Relaxed surfaces of C9N18Mg10ClBr (P3m1)

Miller indices refer to the conventional cell with roughly a = 3.3 Å, c = 48.6 Å. A slab's termination, or an adsorbate's site, needn't be the most stable one. Unless it was free, the lattice is the bulk crystal's, which may come from another functional.

A (0001) slab (1 Br, 9 C, 1 Cl, 10 Mg and 18 N atoms), relaxed in r2SCAN+rVV10 with the first 31 atoms held:
39
Lattice="3.2971 0 0 -1.6485 2.8553 0 0 0 59.6531" pbc="T T F"
N 0 1.904 12.404
Mg 1.649 0.952 13.522
N 0 0 14.641
C 0 0 15.866
N 0 0 17.09
Mg 0 1.904 18.208
N 1.649 0.952 19.327
C 1.649 0.952 20.552
N 1.649 0.952 21.776
Mg 0 0 22.894
N 0 1.904 24.013
C 0 1.904 25.238
N 0 1.904 26.462
Mg 1.649 0.952 27.581
N 0 0 28.699
C 0 0 29.924
N 0 0 31.148
Mg 0 1.904 32.267
N 1.649 0.952 33.385
C 1.649 0.952 34.61
N 1.649 0.952 35.834
Mg 0 0 36.953
N 0 1.904 38.071
C 0 1.904 39.296
N 0 1.904 40.52
Mg 1.649 0.952 41.639
N 0 0 42.758
C 0 0 43.982
N 0 0 45.207
Mg 0 1.904 46.325
N 1.649 0.952 47.444
Br 1.649 0.952 7.16
Mg 0 0 8.842
N 0 1.904 9.954
C 0 1.904 11.179
C 1.649 0.952 48.668
N 1.649 0.952 49.893
Mg 0 0 51.009
Cl 0 1.904 52.493
